Relaxed structures from a DFT study of the reaction O-H* + Sn(iPr)(NMe2)3 → O-Sn(iPr)(NMe2)2* + HNMe2 (first ligand exchange) on hydroxylated bixbyite In2O3(111), with 3.4 bridging OH per nm²

They can include metastable forms and reference structures, such as a clean host or a free molecule. Learned potentials proposed many of the starting structures, and made any amorphous part.

A slab (C7H30In48N2O78Sn), relaxed in r2SCAN+rVV10 with the first 49 atoms held:
166
Lattice="14.3236 0 0 -7.1618 12.4046 0 0 0 30" pbc="T T F"
H 4.276 0.312 6.001
H 11.913 3.546 6
H 5.291 8.563 6
H 0.086 6.326 6.257
H -1.729 9.163 6.256
H 1.632 9.319 6.257
O 4.125 0.157 6.938
O 12.12 3.493 6.937
O 5.232 8.755 6.94
O -0.043 6.332 7.211
O 1.694 9.202 7.21
O -1.659 9.272 7.21
O 3.449 5.996 7.622
O -3.697 6.417 7.621
O 0.241 12.394 7.621
O 8.838 3.029 7.812
O 5.363 3.233 7.812
O 7.277 6.14 7.812
O 10.528 0.131 7.859
O 2.008 3.218 7.858
O 8.942 9.053 7.859
In -1.904 5.331 8.169
In 3.492 8.091 8.17
In -1.595 11.385 8.169
In 3.666 1.933 8.328
In 7.031 1.986 8.265
In 10.812 2.209 8.328
In 9.084 5.096 8.264
In 5.364 5.319 8.264
In 7 8.26 8.328
In -0.003 8.269 8.389
In 1.7 5.216 8.525
In -3.497 8.32 8.525
In 1.79 11.269 8.525
In 0.347 2.245 8.673
In -5.394 10.978 8.673
In 5.04 11.583 8.672
O 1.87 0.644 8.817
O 12.826 1.298 8.816
O 6.782 10.46 8.818
O -0.257 4.351 9.133
O 3.517 10.007 9.134
O -3.268 10.448 9.133
O 5.279 0.783 9.196
O 11.002 4.181 9.196
O 5.197 7.437 9.195
O -1.653 7.294 9.305
O 1.667 7.327 9.305
O -0.021 10.185 9.306
O 7.271 2.264 10.347
O 5.424 4.935 10.348
O 8.708 5.208 10.329
O 10.54 1.845 10.51
O 7.46 8.223 10.515
O 3.481 2.36 10.558
O 1.95 4.87 10.726
O -3.902 8.277 10.68
O 1.955 11.636 10.682
O 0.284 2.028 10.839
O -5.554 11.135 10.839
O 5.257 11.638 10.831
In 2.049 0.866 11.139
In 5.398 1.31 11.226
In 12.522 1.34 11.173
In 10.498 4.052 11.205
In 5.6 7.078 11.183
In 6.886 10.19 11.165
In -0.022 4.141 11.309
In -3.571 10.327 11.298
In 3.576 10.331 11.31
In 8.749 1.199 11.439
In 7.132 4.14 11.398
In 1.778 6.923 11.438
In 0.269 10.485 11.447
In 8.914 6.989 11.461
In -2.056 7.398 11.452
In 3.814 4.21 11.567
O -0.277 6.273 11.779
O 1.891 9.003 11.786
O -1.594 9.524 11.762
O -3.275 12.38 11.941
O -1.943 3.383 11.962
O 5.197 9.025 11.95
O 6.86 0.047 12.106
O 10.845 5.938 12.128
O 3.777 6.434 12.087
O 8.876 3.331 12.358
O 7.016 6.054 12.369
O 5.524 3.073 12.477
O 12.607 0.897 13.271
O 1.636 1.003 13.261
O 7.185 10.506 13.286
O 9.148 0.814 13.416
O 0.261 3.982 13.474
O 9.042 7.524 13.464
O -3.846 10.155 13.457
O 3.597 10.66 13.463
O 3.311 4.179 13.693
O -1.844 7.624 13.801
O 0.369 10.202 13.785
In -0.348 6.042 13.948
O 1.542 6.946 13.908
In -1.753 9.685 13.947
In 2.114 9.112 13.963
In 5.393 9.472 14.109
In -3.708 12.271 14.079
In 14.303 0.008 14.237
In -1.709 3.032 14.152
In 3.68 6.218 14.202
In 7.347 0.002 14.281
In 1.828 2.855 14.33
In -3.657 6.361 14.329
In 10.841 0.175 14.441
In 8.982 2.965 14.42
In 7.349 6.36 14.436
In 8.768 9.349 14.489
In 5.277 3.204 14.645
O 7.107 2.105 14.799
O -2.006 5.061 14.765
O 5.527 5.357 14.838
O 3.814 8.217 14.8
O -1.774 11.612 14.768
O 8.974 5.067 14.884
O 10.852 2.261 15.032
O 3.675 1.723 15.091
O 6.937 8.351 15.053
O -5.475 11.452 15.313
O -0.345 1.821 15.38
O 5.429 11.408 15.381
O -4.085 8.145 15.697
O 1.928 11.871 15.667
H 0.206 2.253 16.073
H -5.142 11.898 16.208
H 5.528 11.34 16.337
O 1.676 3.232 16.352
H -4.187 8.01 16.644
H 1.878 12.038 16.612
H 5.938 1.091 16.932
N 5.139 3.047 16.978
H -2.627 11.76 17.019
Sn 3.129 2.251 17.239
H 7.109 2.345 17.329
N 2.635 0.165 17.447
H 6.388 4.686 17.408
H 4.669 5.065 17.401
C 6.075 2.024 17.479
C 5.398 4.306 17.684
H -3.765 10.633 17.759
C -3.413 11.675 17.772
H 0.695 0.62 18.125
H -5.989 11.328 18.301
C -5.634 12.364 18.38
H 5.922 1.84 18.552
H 0.739 3.638 18.756
H 5.376 4.172 18.772
H -2.987 11.866 18.767
H 3.169 4.077 19.146
C 2.775 3.064 19.277
H 1.8 0.134 19.428
C 1.288 3.195 19.588
H 0.831 2.231 19.821
H 4.62 2.395 20.248
C 3.54 2.389 20.407
H 3.237 1.348 20.543
H 1.144 3.833 20.47
H 3.351 2.9 21.36

A slab (C7H30In48N2O78Sn), relaxed in r2SCAN+rVV10 with the first 49 atoms held:
166
Lattice="14.3236 0 0 -7.1618 12.4046 0 0 0 30" pbc="T T F"
H 4.276 0.312 6.001
H 11.913 3.546 6
H 5.291 8.563 6
H 0.086 6.326 6.257
H -1.729 9.163 6.256
H 1.632 9.319 6.257
O 4.125 0.157 6.938
O 12.12 3.493 6.937
O 5.232 8.755 6.94
O -0.043 6.332 7.211
O 1.694 9.202 7.21
O -1.659 9.272 7.21
O 3.449 5.996 7.622
O -3.697 6.417 7.621
O 0.241 12.394 7.621
O 8.838 3.029 7.812
O 5.363 3.233 7.812
O 7.277 6.14 7.812
O 10.528 0.131 7.859
O 2.008 3.218 7.858
O 8.942 9.053 7.859
In -1.904 5.331 8.169
In 3.492 8.091 8.17
In -1.595 11.385 8.169
In 3.666 1.933 8.328
In 7.031 1.986 8.265
In 10.812 2.209 8.328
In 9.084 5.096 8.264
In 5.364 5.319 8.264
In 7 8.26 8.328
In -0.003 8.269 8.389
In 1.7 5.216 8.525
In -3.497 8.32 8.525
In 1.79 11.269 8.525
In 0.347 2.245 8.673
In -5.394 10.978 8.673
In 5.04 11.583 8.672
O 1.87 0.644 8.817
O 12.826 1.298 8.816
O 6.782 10.46 8.818
O -0.257 4.351 9.133
O 3.517 10.007 9.134
O -3.268 10.448 9.133
O 5.279 0.783 9.196
O 11.002 4.181 9.196
O 5.197 7.437 9.195
O -1.653 7.294 9.305
O 1.667 7.327 9.305
O -0.021 10.185 9.306
O 7.271 2.263 10.347
O 5.421 4.933 10.349
O 8.708 5.207 10.328
O 10.54 1.846 10.511
O 7.46 8.223 10.513
O 3.481 2.36 10.557
O 1.949 4.87 10.725
O -3.902 8.277 10.679
O 1.955 11.636 10.682
O 0.283 2.028 10.839
O -5.554 11.136 10.839
O 5.256 11.638 10.832
In 2.05 0.868 11.14
In 5.399 1.309 11.226
In 12.523 1.341 11.172
In 10.497 4.052 11.205
In 5.598 7.076 11.183
In 6.885 10.189 11.162
In -0.021 4.141 11.313
In -3.57 10.328 11.298
In 3.576 10.33 11.311
In 8.749 1.199 11.441
In 7.131 4.139 11.398
In 1.777 6.924 11.437
In 0.268 10.486 11.447
In 8.914 6.989 11.459
In -2.056 7.398 11.452
In 3.811 4.207 11.571
O -0.276 6.274 11.779
O 1.891 9.003 11.788
O -1.594 9.524 11.762
O 5.195 9.023 11.949
O -3.273 12.381 11.942
O -1.943 3.385 11.961
O 6.861 0.047 12.109
O 10.845 5.939 12.128
O 3.774 6.431 12.086
O 8.875 3.331 12.359
O 7.019 6.056 12.364
O 5.523 3.071 12.478
O 12.61 0.9 13.269
O 1.64 1.013 13.26
O 7.183 10.503 13.281
O 9.15 0.813 13.417
O 0.261 3.986 13.477
O 9.041 7.526 13.462
O -3.844 10.155 13.455
O 3.598 10.66 13.463
O 3.304 4.173 13.701
O -1.845 7.625 13.802
O 0.368 10.203 13.787
O 1.54 6.948 13.911
In -1.754 9.686 13.949
In -0.35 6.044 13.95
In 2.113 9.114 13.966
In -1.711 3.036 14.149
In 5.393 9.471 14.108
In -3.707 12.275 14.08
In 14.308 0.007 14.227
In 3.675 6.217 14.201
In 7.347 0.002 14.286
In -3.658 6.363 14.329
In 10.843 0.175 14.44
In 1.818 2.855 14.356
In 8.981 2.964 14.422
In 7.349 6.362 14.432
In 8.769 9.352 14.485
In 5.273 3.201 14.643
O 7.108 2.102 14.807
O -2.008 5.063 14.766
O 5.526 5.36 14.818
O 3.814 8.217 14.801
O -1.776 11.613 14.774
O 8.974 5.067 14.884
O 10.854 2.262 15.032
O 3.667 1.722 15.11
O 6.938 8.353 15.053
O -5.471 11.458 15.297
O -0.33 1.83 15.366
O 5.433 11.413 15.378
O -4.086 8.147 15.696
O 1.931 11.868 15.666
H 0.192 2.247 16.088
H -5.14 11.938 16.191
H 5.532 11.347 16.334
O 1.671 3.235 16.386
H -4.192 8.01 16.642
H 1.878 12.031 16.612
H 5.874 1.082 16.956
N 5.151 3.069 16.956
H -2.704 11.735 17.091
Sn 3.134 2.262 17.259
H 6.498 4.634 17.342
H 4.813 5.13 17.295
N 2.56 0.183 17.427
H 7.087 2.298 17.352
C 6.039 2.021 17.489
C 5.481 4.335 17.619
H -3.907 10.626 17.752
C -3.533 11.658 17.799
H -6.251 11.407 17.977
H 0.636 0.748 18.091
C -5.788 12.364 18.259
H 2.848 5.098 18.53
H 5.861 1.865 18.565
H 5.445 4.249 18.711
H -3.157 11.826 18.818
H 1.304 4.358 18.9
C 2.339 4.438 19.235
C 2.989 3.06 19.336
H -5.564 12.318 19.327
H 4.036 3.177 19.629
H 1.247 2.063 20.184
H 2.342 4.931 20.215
C 2.304 2.223 20.404
H 2.774 1.248 20.542
H 2.353 2.746 21.367

A slab (C7H30In48N2O78Sn), relaxed in r2SCAN+rVV10 with the first 49 atoms held:
166
Lattice="14.3236 0 0 -7.1618 12.4046 0 0 0 30" pbc="T T F"
H 4.276 0.312 6.001
H 11.913 3.546 6
H 5.291 8.563 6
H 0.086 6.326 6.257
H -1.729 9.163 6.256
H 1.632 9.319 6.257
O 4.125 0.157 6.938
O 12.12 3.493 6.937
O 5.232 8.755 6.94
O -0.043 6.332 7.211
O 1.694 9.202 7.21
O -1.659 9.272 7.21
O 3.449 5.996 7.622
O -3.696 6.416 7.621
O 0.241 12.394 7.621
O 8.838 3.029 7.812
O 5.363 3.233 7.812
O 7.277 6.14 7.812
O 10.528 0.13 7.859
O 2.008 3.218 7.858
O 8.942 9.052 7.859
In -1.904 5.331 8.169
In 3.492 8.091 8.17
In -1.595 11.385 8.169
In 3.666 1.933 8.328
In 7.031 1.986 8.265
In 10.812 2.209 8.328
In 9.084 5.096 8.264
In 5.364 5.319 8.264
In 7 8.26 8.328
In -0.003 8.269 8.389
In 1.7 5.216 8.525
In -3.497 8.32 8.525
In 1.79 11.269 8.525
In 0.347 2.245 8.673
In -5.394 10.978 8.673
In 5.04 11.583 8.672
O 1.87 0.644 8.817
O 12.826 1.298 8.816
O 6.782 10.46 8.818
O -0.257 4.351 9.133
O 3.517 10.007 9.134
O -3.268 10.448 9.133
O 5.279 0.783 9.196
O 11.002 4.181 9.196
O 5.198 7.437 9.195
O -1.653 7.294 9.305
O 1.667 7.327 9.305
O -0.021 10.185 9.306
O 5.46 4.947 10.324
O 8.721 5.169 10.34
O 7.339 2.206 10.351
O 3.476 2.35 10.511
O 7.45 8.204 10.521
O 10.532 1.828 10.58
O 1.95 4.893 10.68
O -3.906 8.262 10.68
O 1.951 11.663 10.726
O 0.306 2.031 10.834
O -5.561 11.141 10.831
O 5.26 11.645 10.839
In 2.06 0.872 11.147
In 12.554 1.349 11.141
In 5.414 1.287 11.196
In 10.483 4.007 11.222
In 5.569 7.072 11.207
In 6.888 10.177 11.165
In 0.016 4.153 11.292
In -3.589 10.325 11.295
In 3.577 10.342 11.318
In 7.164 4.102 11.376
In 3.82 4.224 11.447
In 1.79 6.936 11.447
In 8.903 6.965 11.45
In -2.063 7.377 11.445
In 0.262 10.501 11.464
In 8.757 1.182 11.614
O -0.281 6.263 11.768
O 1.876 9.038 11.772
O -1.598 9.532 11.758
O -1.905 3.402 11.895
O -3.264 12.383 11.928
O 5.191 9.039 11.96
O 10.842 5.901 12.123
O 3.763 6.435 12.126
O 6.857 0.056 12.172
O 5.565 3.051 12.35
O 6.995 6.011 12.369
O 8.871 3.266 12.453
O 12.738 0.935 13.258
O 1.653 0.995 13.285
O 7.229 10.462 13.274
O 9.031 7.475 13.442
O -3.909 10.174 13.43
O 0.295 3.975 13.47
O 3.31 4.093 13.454
O 3.594 10.684 13.489
O 9.046 0.741 13.721
O 1.495 6.998 13.801
O -1.875 7.616 13.766
In -0.336 6.06 13.95
In 2.107 9.101 13.932
In -1.815 9.666 13.923
O 0.349 10.218 13.875
In -1.625 3.107 14.037
In 5.376 9.432 14.141
In -3.731 12.343 14.078
In -7.12 12.376 14.203
In 3.496 6.082 14.323
In 10.656 6.343 14.307
In 7.138 0.039 14.364
In 10.985 0.231 14.381
In 5.169 3.21 14.414
In 7.277 6.296 14.434
In 8.747 9.285 14.43
In 1.891 2.938 14.467
In 8.93 2.971 14.586
O 10.956 2.357 14.791
O -1.972 5.091 14.796
O 3.775 8.165 14.781
O -1.914 11.56 14.765
O 6.932 2.162 14.859
O 8.955 5.102 14.924
O 5.449 5.266 14.898
O 3.655 1.839 15.047
O 6.925 8.285 15.035
O 5.691 11.301 15.342
O 0.058 1.941 15.387
O -5.436 11.406 15.373
O 2.176 4.8 15.698
O -4.072 8.159 15.672
H 5.205 11.467 16.168
H -0.081 1.948 16.339
H -5.412 11.529 16.327
O 3.445 12.209 16.407
H 2.369 4.767 16.639
H -4.238 8.007 16.606
H -0.279 10.087 16.557
H 1.484 10.336 16.626
N 0.326 12.106 16.687
H 5.989 1.158 16.987
N 9.053 2.748 16.976
H 10.273 4.457 17.019
C 0.521 10.681 17.009
H 11.156 2.936 17.066
H -1.726 11.901 17.111
H 6.966 2.964 17.166
H 7.893 4.46 17.29
C 6.257 0.17 17.358
Sn 9.224 0.691 17.405
C 10.271 3.448 17.439
C 7.876 3.402 17.57
H 0.495 10.504 18.094
H 6.378 0.2 18.451
H 10.299 3.523 18.533
H 7.87 3.338 18.667
H 2.816 10.524 19.061
H 4.179 11.609 19.267
C 9.419 0.189 19.523
C 3.177 11.38 19.634
H 1.245 12.315 19.836
H 10.913 1.663 20.092
H 9.256 2.217 20.335
C 9.91 1.345 20.385
H 3.266 11.073 20.682
H 9.966 1.032 21.434

A slab (C7H30In48N2O78Sn), relaxed in r2SCAN+rVV10 with the first 49 atoms held:
166
Lattice="14.3236 0 0 -7.1618 12.4046 0 0 0 30" pbc="T T F"
H 4.276 0.312 6.001
H 11.913 3.546 6
H 5.291 8.563 6
H 0.086 6.326 6.257
H -1.729 9.163 6.256
H 1.632 9.319 6.257
O 4.125 0.157 6.938
O 12.12 3.493 6.937
O 5.232 8.755 6.94
O -0.043 6.332 7.211
O 1.694 9.202 7.21
O -1.659 9.272 7.21
O 3.449 5.996 7.622
O -3.696 6.416 7.621
O 0.241 12.394 7.621
O 8.838 3.029 7.812
O 5.363 3.233 7.812
O 7.277 6.14 7.812
O 10.528 0.13 7.859
O 2.008 3.218 7.858
O 8.942 9.052 7.859
In -1.904 5.331 8.169
In 3.492 8.091 8.17
In -1.595 11.385 8.169
In 3.666 1.933 8.328
In 7.031 1.986 8.265
In 10.812 2.209 8.328
In 9.084 5.096 8.264
In 5.364 5.319 8.264
In 7 8.26 8.328
In -0.003 8.269 8.389
In 1.7 5.216 8.525
In -3.497 8.32 8.525
In 1.79 11.269 8.525
In 0.347 2.245 8.673
In -5.394 10.978 8.673
In 5.04 11.583 8.672
O 1.87 0.644 8.817
O 12.826 1.298 8.816
O 6.782 10.46 8.818
O -0.257 4.351 9.133
O 3.517 10.007 9.134
O -3.268 10.448 9.133
O 5.279 0.783 9.196
O 11.002 4.181 9.196
O 5.198 7.437 9.195
O -1.653 7.294 9.305
O 1.667 7.327 9.305
O -0.021 10.185 9.306
O 7.329 2.238 10.333
O 5.454 4.939 10.328
O 8.725 5.194 10.339
O 10.547 1.841 10.536
O 3.473 2.348 10.529
O 7.448 8.208 10.522
O 1.941 4.892 10.687
O -3.908 8.277 10.69
O 1.961 11.64 10.704
O 0.306 2.036 10.837
O -5.552 11.145 10.833
O 5.248 11.644 10.851
In 12.552 1.359 11.13
In 2.046 0.869 11.183
In 5.386 1.311 11.183
In 10.501 4.043 11.206
In 5.566 7.09 11.217
In 6.888 10.183 11.174
In 0.005 4.15 11.305
In -3.586 10.338 11.306
In 3.562 10.301 11.339
In 7.164 4.123 11.366
In -2.062 7.39 11.449
In 8.779 1.183 11.504
In 3.815 4.23 11.455
In 1.787 6.938 11.461
In 8.9 6.983 11.462
In 0.283 10.467 11.452
O -0.286 6.266 11.772
O 1.855 9.009 11.826
O -1.601 9.536 11.757
O -1.925 3.418 11.924
O 5.202 9.053 11.98
O -3.267 12.392 11.966
O 6.857 0.065 12.059
O 10.841 5.924 12.129
O 3.763 6.419 12.119
O 5.613 3.032 12.391
O 8.894 3.27 12.389
O 6.99 6.019 12.379
O 12.699 1.015 13.231
O 1.619 0.966 13.329
O 7.293 10.439 13.265
O 0.28 3.967 13.481
O 3.327 4.069 13.459
O 9.03 7.458 13.467
O -3.866 10.18 13.476
O 3.484 10.634 13.488
O 9.104 0.757 13.593
O -1.862 7.625 13.791
O 0.338 10.305 13.809
In -0.353 6.031 13.938
O 1.49 6.971 13.859
In -1.783 9.695 13.919
In -1.673 3.059 14.092
In 2.068 9.081 14.082
In -3.738 12.335 14.123
In 7.154 0.081 14.159
In 5.39 9.5 14.184
In 7.125 12.348 14.242
In 3.528 6.061 14.309
In 10.653 6.332 14.321
In 11.02 0.137 14.365
In 1.881 2.929 14.464
In 8.976 2.929 14.461
In 5.206 3.174 14.45
In 7.281 6.29 14.451
In 8.76 9.278 14.455
O 3.853 8.122 14.738
O -2.004 5.053 14.778
O -1.837 11.621 14.805
O 7.033 2.106 14.919
O 8.954 5.022 14.894
O 5.477 5.221 14.914
O 10.906 2.239 15.027
O 3.667 1.837 15.054
O 6.941 8.287 15.067
O 5.495 11.433 15.222
O 0.015 1.969 15.39
O -5.441 11.387 15.406
O 2.225 4.756 15.74
O -4.073 8.11 15.709
H -0.384 8.097 15.957
O 2.526 12.146 16.245
H -0.145 1.963 16.34
H -0.591 9.838 16.274
H -5.417 11.491 16.363
N 1.395 9.117 16.493
H 9.788 0.629 16.618
H 2.589 4.594 16.616
H 1.742 7.036 16.565
H -4.324 7.902 16.614
C -0.066 8.934 16.59
H 3.125 8.025 17.042
C 2.042 7.936 17.112
H -1.139 11.961 17.115
H 4.953 10.868 17.21
H -0.386 8.695 17.614
Sn 1.927 10.817 17.641
H 5.038 9.207 17.826
C 4.855 10.255 18.11
H 1.736 7.809 18.16
C -1.019 11.828 18.194
H 7.924 0.588 18.399
H -1.425 10.849 18.459
H 5.515 0.178 18.679
C 0.412 11.993 18.684
N 3.566 10.448 18.762
H 5.652 10.548 18.807
H 3.569 8.536 19.715
C 3.42 9.604 19.934
C 0.531 11.84 20.196
H 2.435 9.722 20.392
H 0.195 10.854 20.527
H 1.551 11.991 20.555
H 7.052 0.174 20.687
H 4.169 9.887 20.686
